Relaxed structures from a DFT study of O at the coincidence interface of Mo(110) with N-terminated wurtzite AlN(000-1)

They can include metastable forms and reference structures, such as a clean host or a free molecule. Learned potentials proposed many of the starting structures, and made any amorphous part.

A periodic cell (Al40Mo72N40O), relaxed in r2SCAN with the first 32 atoms held:
153
Lattice="-2.7286 7.7175 0 -10.9142 0 0 -1.0442 -0.6612 23.7837" pbc="T T T"
N -10.884 4.419 20.343
N -5.427 4.419 20.343
N -8.123 -0.19 20.369
N -2.667 -0.19 20.369
N -10.875 1.337 20.422
N -5.418 1.337 20.422
N -8.164 2.907 20.392
N -2.707 2.907 20.392
N -13.583 5.993 20.377
N -8.126 5.993 20.377
Al -9.059 1.349 21.027
Al -3.602 1.349 21.027
Al -11.819 2.879 21.017
Al -6.362 2.879 21.017
Al -9.093 4.477 21.002
Al -3.636 4.477 21.002
Al -11.752 5.965 21.004
Al -6.295 5.965 21.004
Al -11.789 -0.212 21.061
Al -6.333 -0.212 21.061
Mo -10.664 1.088 23.52
Mo -5.207 1.088 23.52
Mo -7.94 1.014 23.633
Mo -2.483 1.014 23.633
Mo -8.805 3.602 23.628
Mo -3.348 3.602 23.628
Mo -9.786 6.134 23.608
Mo -4.329 6.134 23.608
Mo -11.526 3.683 23.651
Mo -6.069 3.683 23.651
Mo -12.526 6.201 23.652
Mo -7.07 6.201 23.652
Mo -10.504 0.478 2.007
Mo -7.792 0.472 1.989
Mo -5.049 0.478 2.009
Mo -2.335 0.472 1.987
Mo -11.401 3.031 2.001
Mo -8.686 3.029 2.004
Mo -5.946 3.033 2.002
Mo -3.233 3.026 2.003
Mo -12.335 5.606 2.019
Mo -9.589 5.62 2.028
Mo -6.877 5.61 2.02
Mo -4.131 5.621 2.031
Mo -9.589 1.774 4.229
Mo -6.862 1.773 4.229
Mo -4.131 1.778 4.22
Mo -1.408 1.782 4.226
Mo -10.493 4.348 4.229
Mo -7.77 4.348 4.237
Mo -5.039 4.346 4.235
Mo -2.311 4.351 4.23
Mo -11.404 6.92 4.234
Mo -8.682 6.929 4.229
Mo -5.954 6.92 4.237
Mo -3.23 6.931 4.22
Mo -10.471 0.537 6.429
Mo -11.399 3.105 6.438
Mo -5.942 3.098 6.437
Mo -12.3 5.675 6.431
Mo -4.121 5.675 6.446
Mo -7.754 0.522 6.451
Mo -5.024 0.514 6.454
Mo -2.3 0.535 6.45
Mo -8.665 3.102 6.454
Mo -3.22 3.105 6.462
Mo -9.573 5.665 6.467
Mo -6.835 5.668 6.454
Mo -2.272 4.412 8.637
Mo -3.176 6.979 8.635
Mo -9.6 1.829 8.665
Mo -6.864 1.792 8.668
Mo -4.141 1.832 8.661
Mo -1.387 1.831 8.677
Mo -10.488 4.414 8.669
Mo -7.772 4.384 8.681
Mo -5.087 4.426 8.729
Mo -11.349 6.977 8.71
Mo -8.633 6.95 8.685
Mo -5.908 7.021 8.691
Mo -3.279 3.249 10.651
Mo -8.753 3.223 10.803
Mo -6.695 5.733 10.84
Mo -7.74 0.506 10.869
Mo -4.949 0.503 10.899
Mo -10.306 0.626 10.888
Mo -2.352 0.679 10.887
Mo -6.213 2.889 10.935
Mo -11.556 3.092 10.905
N -4.967 4.46 10.879
Mo -12.156 5.673 10.931
Mo -9.451 5.701 10.946
Mo -3.807 6.088 10.853
N -6.391 -0.274 12.799
N -0.937 -0.288 12.786
N -9.084 1.237 12.824
N -3.625 1.238 12.865
N -9.098 4.35 12.869
N -11.811 2.835 13.034
N -11.848 5.872 13.043
N -6.363 5.856 13.029
N -6.32 2.823 13.067
O -3.627 4.297 13.273
Al -8.191 -0.298 13.517
Al -2.743 -0.313 13.516
Al -10.902 1.278 13.503
Al -5.442 1.265 13.528
Al -8.145 2.806 13.504
Al -10.883 4.357 13.546
Al -13.632 5.893 13.533
Al -8.156 5.886 13.495
Al -2.683 2.753 13.574
Al -5.447 4.354 13.596
N -2.689 -0.254 15.405
N -8.149 -0.243 15.399
N -10.878 1.268 15.388
N -5.416 1.265 15.41
N -8.172 2.826 15.397
N -2.695 2.803 15.449
N -10.875 4.375 15.44
N -13.629 5.929 15.416
N -8.177 5.924 15.392
N -5.431 4.371 15.473
Al -6.351 -0.258 16.013
Al -0.893 -0.252 16.02
Al -9.081 1.29 16.011
Al -3.62 1.276 16.033
Al -11.796 2.822 16.009
Al -6.356 2.817 16.005
Al -9.075 4.38 16.011
Al -3.617 4.372 16.017
Al -11.808 5.926 15.994
Al -6.36 5.924 16
N -6.349 -0.227 17.893
N -0.891 -0.222 17.897
N -9.088 1.317 17.899
N -3.631 1.313 17.915
N -11.808 2.843 17.901
N -6.361 2.838 17.898
N -9.071 4.408 17.894
N -3.615 4.407 17.899
N -11.806 5.953 17.88
N -6.354 5.955 17.885
Al -8.151 -0.223 18.489
Al -2.693 -0.225 18.494
Al -10.886 1.311 18.516
Al -5.433 1.308 18.515
Al -8.165 2.866 18.5
Al -2.705 2.866 18.499
Al -10.889 4.402 18.468
Al -5.435 4.399 18.465
Al -13.606 5.956 18.491
Al -8.151 5.956 18.494

A periodic cell (Al40Mo72N40), relaxed in r2SCAN with the first 32 atoms held:
152
Lattice="-2.7286 7.7175 0 -10.9142 0 0 -1.0442 -0.6612 23.7837" pbc="T T T"
N -10.884 4.419 20.343
N -5.427 4.419 20.343
N -8.123 -0.19 20.369
N -2.667 -0.19 20.369
N -10.875 1.337 20.422
N -5.418 1.337 20.422
N -8.164 2.907 20.392
N -2.707 2.907 20.392
N -13.583 5.993 20.377
N -8.126 5.993 20.377
Al -9.059 1.349 21.027
Al -3.602 1.349 21.027
Al -11.819 2.879 21.017
Al -6.362 2.879 21.017
Al -9.093 4.477 21.002
Al -3.636 4.477 21.002
Al -11.752 5.965 21.004
Al -6.295 5.965 21.004
Al -11.789 -0.212 21.061
Al -6.333 -0.212 21.061
Mo -10.664 1.088 23.52
Mo -5.207 1.088 23.52
Mo -7.94 1.014 23.633
Mo -2.483 1.014 23.633
Mo -8.805 3.602 23.628
Mo -3.348 3.602 23.628
Mo -9.786 6.134 23.608
Mo -4.329 6.134 23.608
Mo -11.526 3.683 23.651
Mo -6.069 3.683 23.651
Mo -12.526 6.201 23.652
Mo -7.07 6.201 23.652
Mo -10.512 0.473 2.014
Mo -7.8 0.465 1.995
Mo -5.055 0.472 2.016
Mo -2.341 0.466 1.993
Mo -11.408 3.025 2.008
Mo -8.693 3.023 2.011
Mo -5.952 3.026 2.007
Mo -3.24 3.02 2.01
Mo -12.342 5.6 2.026
Mo -9.595 5.614 2.034
Mo -6.882 5.604 2.026
Mo -4.138 5.615 2.038
Mo -9.601 1.764 4.239
Mo -6.872 1.765 4.24
Mo -4.141 1.769 4.232
Mo -1.42 1.773 4.242
Mo -10.506 4.34 4.241
Mo -7.781 4.339 4.248
Mo -5.048 4.338 4.248
Mo -2.324 4.343 4.245
Mo -11.417 6.912 4.247
Mo -8.692 6.92 4.24
Mo -5.964 6.911 4.248
Mo -3.241 6.921 4.234
Mo -10.495 0.518 6.458
Mo -7.771 0.508 6.464
Mo -5.038 0.502 6.468
Mo -2.314 0.522 6.471
Mo -11.417 3.092 6.454
Mo -8.684 3.088 6.466
Mo -5.955 3.086 6.451
Mo -3.236 3.095 6.487
Mo -12.321 5.663 6.456
Mo -9.589 5.652 6.481
Mo -6.848 5.653 6.47
Mo -4.137 5.664 6.473
Mo -9.62 1.815 8.679
Mo -6.885 1.773 8.676
Mo -4.165 1.816 8.687
Mo -1.413 1.821 8.707
Mo -10.508 4.402 8.69
Mo -7.789 4.367 8.695
Mo -2.295 4.396 8.663
Mo -8.654 6.932 8.693
Mo -11.373 6.958 8.73
Mo -5.925 7.009 8.708
Mo -3.2 6.958 8.692
Mo -5.099 4.412 8.767
Mo -3.296 3.259 10.733
Mo -8.768 3.202 10.826
Mo -6.704 5.726 10.848
Mo -7.757 0.49 10.874
Mo -4.957 0.486 10.919
Mo -10.33 0.626 10.908
Mo -2.36 0.664 10.904
Mo -6.229 2.869 10.932
Mo -11.568 3.092 10.934
N -4.996 4.45 10.922
Mo -12.185 5.659 10.96
Mo -9.466 5.684 10.956
Mo -3.811 6.055 10.979
N -6.382 -0.266 12.804
N -0.923 -0.208 12.755
N -9.061 1.249 12.823
N -3.636 1.188 12.838
N -9.081 4.359 12.875
N -6.36 5.857 13.023
N -11.758 2.845 13.054
N -6.311 2.823 13.063
N -11.802 5.895 13.058
Al -8.166 -0.276 13.531
Al -2.726 -0.322 13.512
Al -10.867 1.3 13.516
Al -5.433 1.269 13.527
Al -8.13 2.821 13.51
Al -2.674 2.757 13.462
Al -5.41 4.359 13.541
Al -13.612 5.914 13.466
Al -8.15 5.895 13.497
Al -10.859 4.373 13.556
N -8.138 -0.231 15.41
N -2.676 -0.244 15.393
N -10.864 1.272 15.395
N -5.407 1.27 15.405
N -8.16 2.835 15.4
N -2.699 2.824 15.373
N -10.861 4.385 15.446
N -5.406 4.377 15.432
N -13.628 5.928 15.366
N -8.165 5.93 15.393
Al -6.339 -0.251 16.017
Al -0.884 -0.25 16.007
Al -9.07 1.3 16.02
Al -3.61 1.291 16.007
Al -11.796 2.832 15.982
Al -6.34 2.826 15.991
Al -9.064 4.388 16.016
Al -3.606 4.377 15.988
Al -11.801 5.933 15.979
Al -6.345 5.93 15.984
N -6.342 -0.222 17.895
N -0.883 -0.224 17.886
N -9.081 1.324 17.904
N -3.621 1.321 17.896
N -11.811 2.846 17.882
N -6.351 2.847 17.887
N -9.066 4.413 17.897
N -3.607 4.41 17.878
N -11.807 5.958 17.87
N -6.345 5.956 17.872
Al -8.147 -0.22 18.488
Al -2.687 -0.221 18.487
Al -10.885 1.315 18.511
Al -5.425 1.315 18.511
Al -8.158 2.872 18.501
Al -2.701 2.871 18.496
Al -10.888 4.405 18.462
Al -5.426 4.404 18.462
Al -13.602 5.957 18.49
Al -8.143 5.96 18.493

A periodic cell (Al40Mo71N40O), relaxed in r2SCAN with the first 32 atoms held:
152
Lattice="-2.7286 7.7175 0 -10.9142 0 0 -1.0442 -0.6612 23.7837" pbc="T T T"
N -10.884 4.419 20.343
N -5.427 4.419 20.343
N -8.123 -0.19 20.369
N -2.667 -0.19 20.369
N -10.875 1.337 20.422
N -5.418 1.337 20.422
N -8.164 2.907 20.392
N -2.707 2.907 20.392
N -13.583 5.993 20.377
N -8.126 5.993 20.377
Al -9.059 1.349 21.027
Al -3.602 1.349 21.027
Al -11.819 2.879 21.017
Al -6.362 2.879 21.017
Al -9.093 4.477 21.002
Al -3.636 4.477 21.002
Al -11.752 5.965 21.004
Al -6.295 5.965 21.004
Al -11.789 -0.212 21.061
Al -6.333 -0.212 21.061
Mo -10.664 1.088 23.52
Mo -5.207 1.088 23.52
Mo -7.94 1.014 23.633
Mo -2.483 1.014 23.633
Mo -8.805 3.602 23.628
Mo -3.348 3.602 23.628
Mo -9.786 6.134 23.608
Mo -4.329 6.134 23.608
Mo -11.526 3.683 23.651
Mo -6.069 3.683 23.651
Mo -12.526 6.201 23.652
Mo -7.07 6.201 23.652
Mo -10.516 0.479 2.018
Mo -7.801 0.475 1.995
Mo -5.057 0.477 2.018
Mo -2.346 0.474 1.998
Mo -11.413 3.032 2.009
Mo -8.7 3.027 2.014
Mo -5.954 3.033 2.01
Mo -3.241 3.028 2.015
Mo -12.346 5.611 2.029
Mo -9.6 5.623 2.039
Mo -6.888 5.608 2.029
Mo -4.143 5.622 2.04
Mo -9.611 1.779 4.242
Mo -6.88 1.776 4.242
Mo -4.153 1.774 4.248
Mo -1.426 1.778 4.25
Mo -10.518 4.349 4.241
Mo -8.705 6.932 4.242
Mo -3.254 6.936 4.243
Mo -7.793 4.353 4.251
Mo -5.056 4.352 4.25
Mo -2.332 4.353 4.251
Mo -11.429 6.923 4.26
Mo -5.976 6.927 4.258
Mo -12.329 5.688 6.447
Mo -10.52 0.53 6.486
Mo -7.788 0.532 6.474
Mo -5.054 0.526 6.495
Mo -2.334 0.535 6.493
Mo -11.428 3.105 6.468
Mo -8.697 3.104 6.473
Mo -5.966 3.101 6.462
Mo -3.239 3.094 6.466
Mo -9.6 5.683 6.494
Mo -6.872 5.675 6.462
Mo -4.155 5.684 6.487
Mo -9.644 1.837 8.69
Mo -6.929 1.811 8.677
Mo -4.198 1.83 8.724
Mo -1.442 1.821 8.732
Mo -10.524 4.407 8.676
Mo -7.813 4.41 8.686
Mo -5.063 4.421 8.65
Mo -2.314 4.434 8.653
Mo -11.375 6.989 8.736
Mo -8.66 6.963 8.744
Mo -3.231 6.991 8.723
Mo -5.958 6.964 8.762
O -4.369 1.753 10.749
Mo -6.098 3.109 10.814
Mo -8.763 3.221 10.805
Mo -3.174 3.446 10.753
Mo -10.409 0.493 10.907
Mo -7.784 0.595 10.855
Mo -11.534 3.066 10.912
Mo -6.699 5.606 10.92
Mo -12.133 5.722 10.906
Mo -2.542 0.727 10.997
Mo -9.471 5.788 10.992
Mo -4.022 5.84 10.966
N -0.906 -0.277 12.747
N -6.412 -0.354 12.757
N -9.053 1.233 12.808
N -6.272 2.758 12.941
N -9.058 4.335 12.861
N -3.61 4.342 12.875
N -3.479 1.185 13.005
N -11.743 2.84 13.027
N -11.817 5.868 13.021
N -6.359 5.851 13.002
Al -5.349 1.181 13.365
Al -8.164 -0.309 13.513
Al -10.869 1.283 13.502
Al -8.085 2.785 13.485
Al -2.646 2.786 13.522
Al -5.4 4.305 13.511
Al -10.845 4.359 13.544
Al -13.603 5.872 13.508
Al -8.157 5.88 13.515
Al -2.674 -0.35 13.576
N -5.395 1.241 15.327
N -8.131 -0.251 15.396
N -2.648 -0.294 15.443
N -10.855 1.262 15.385
N -8.134 2.816 15.376
N -2.674 2.832 15.416
N -5.396 4.348 15.411
N -10.843 4.373 15.436
N -13.606 5.918 15.394
N -8.145 5.909 15.396
Al -6.322 -0.256 15.989
Al -0.858 -0.264 16.027
Al -9.054 1.286 16.001
Al -3.602 1.273 15.969
Al -11.781 2.824 15.993
Al -6.311 2.788 15.961
Al -9.045 4.365 16.007
Al -3.599 4.368 16.007
Al -11.785 5.919 15.987
Al -6.327 5.891 15.998
N -11.784 -0.227 17.901
N -6.332 -0.23 17.879
N -9.071 1.316 17.893
N -3.618 1.31 17.881
N -11.797 2.839 17.892
N -6.34 2.83 17.872
N -9.056 4.399 17.891
N -3.605 4.406 17.892
N -11.794 5.948 17.877
N -6.339 5.938 17.883
Al -8.135 -0.226 18.481
Al -2.682 -0.228 18.478
Al -10.872 1.31 18.512
Al -5.415 1.303 18.501
Al -8.145 2.861 18.492
Al -2.696 2.858 18.487
Al -10.877 4.397 18.463
Al -5.423 4.389 18.463
Al -13.593 5.951 18.492
Al -8.138 5.951 18.487
